Relaxed structures: Ba2CrO4

In Ba2CrO4, every Ba atom was replaced by Ca, Sr or Pb. Each began in the structure of Ba2CrO4, and the atoms and the lattice relaxed within its symmetry.

Ca2CrO4 (I4/mmm), spin-polarized, unstable to distortion according to a learned potential, relaxed in PBEsol:
{"group": "I4/mmm", "cell": {"a": 3.664, "c": 11.879}, "sites": [["Ca", "4e", 0, 0, 0.3528], ["Cr", "2a", 0, 0, 0], ["O", "4c", 0, 0.5, 0], ["O", "4e", 0, 0, 0.1642]]}

Ca2CrO4 (I4/mmm), spin-polarized, unstable to distortion according to a learned potential, relaxed in r2SCAN:
{"group": "I4/mmm", "cell": {"a": 3.681, "c": 11.983}, "sites": [["Ca", "4e", 0, 0, 0.3522], ["Cr", "2a", 0, 0, 0], ["O", "4c", 0, 0.5, 0], ["O", "4e", 0, 0, 0.1638]]}

Pb2CrO4 (I4/mmm), spin-polarized, unstable to distortion according to a learned potential, relaxed in r2SCAN:
{"group": "I4/mmm", "cell": {"a": 3.81, "c": 12.868}, "sites": [["Cr", "2a", 0, 0, 0], ["O", "4c", 0, 0.5, 0], ["O", "4e", 0, 0, 0.1522], ["Pb", "4e", 0, 0, 0.3531]]}

Pb2CrO4 (I4/mmm), spin-polarized, unstable to distortion according to a learned potential, relaxed in HISS:
{"group": "I4/mmm", "cell": {"a": 3.757, "c": 13.001}, "sites": [["Cr", "2a", 0, 0, 0], ["O", "4c", 0, 0.5, 0], ["O", "4e", 0, 0, 0.1521], ["Pb", "4e", 0, 0, 0.3506]]}

Pb2CrO4 (I4/mmm), held on the lattice of Ba2CrO4, spin-polarized, relaxed in PBEsol:
{"group": "I4/mmm", "cell": {"a": 3.889, "c": 13.17}, "sites": [["Cr", "2a", 0, 0, 0], ["O", "4c", 0, 0.5, 0], ["O", "4e", 0, 0, 0.1455], ["Pb", "4e", 0, 0, 0.3584]]}

Pb2CrO4 (I4/mmm), held on the lattice of Ba2CrO4, spin-polarized, relaxed in r2SCAN:
{"group": "I4/mmm", "cell": {"a": 3.938, "c": 13.265}, "sites": [["Cr", "2a", 0, 0, 0], ["O", "4c", 0, 0.5, 0], ["O", "4e", 0, 0, 0.1419], ["Pb", "4e", 0, 0, 0.3635]]}
